Relaxed crystal structures

Hf5N2 (C2/c), relaxed in r2SCAN:
{"group": "C2/c", "cell": {"a": 14.201, "b": 5.502, "c": 6.095, "beta": 104.47}, "sites": [["Hf", "4e", 0, 0.0885, 0.25], ["Hf", "8f", 0.1024, 0.4258, 0.9634], ["Hf", "8f", 0.2027, 0.0749, 0.6394], ["N", "8f", 0.1507, 0.2478, 0.3018]]}

Sc5HfN5 (Cm), relaxed in r2SCAN:
{"group": "Cm", "cell": {"a": 5.538, "b": 9.58, "c": 5.536, "beta": 109.76}, "sites": [["Hf", "2a", 0.25, 0, 0.75], ["Sc", "2a", 0.7252, 0, 0.2743], ["Sc", "4b", 0.2468, 0.1756, 0.2653], ["Sc", "4b", 0.731, 0.1736, 0.7584], ["N", "4b", -0.0134, 0.3359, 0.0088], ["N", "4b", -0.008, 0.1649, 0.513], ["N", "2a", 0.4846, 0, 0.5145]]}

Hf4N (Pmna), relaxed in r2SCAN:
{"group": "Pmna", "cell": {"a": 6.437, "b": 5.592, "c": 5.125}, "sites": [["Hf", "4g", 0.25, 0.1537, 0.25], ["Hf", "4h", 0, 0.329, 0.751], ["N", "2a", 0, 0, 0]]}
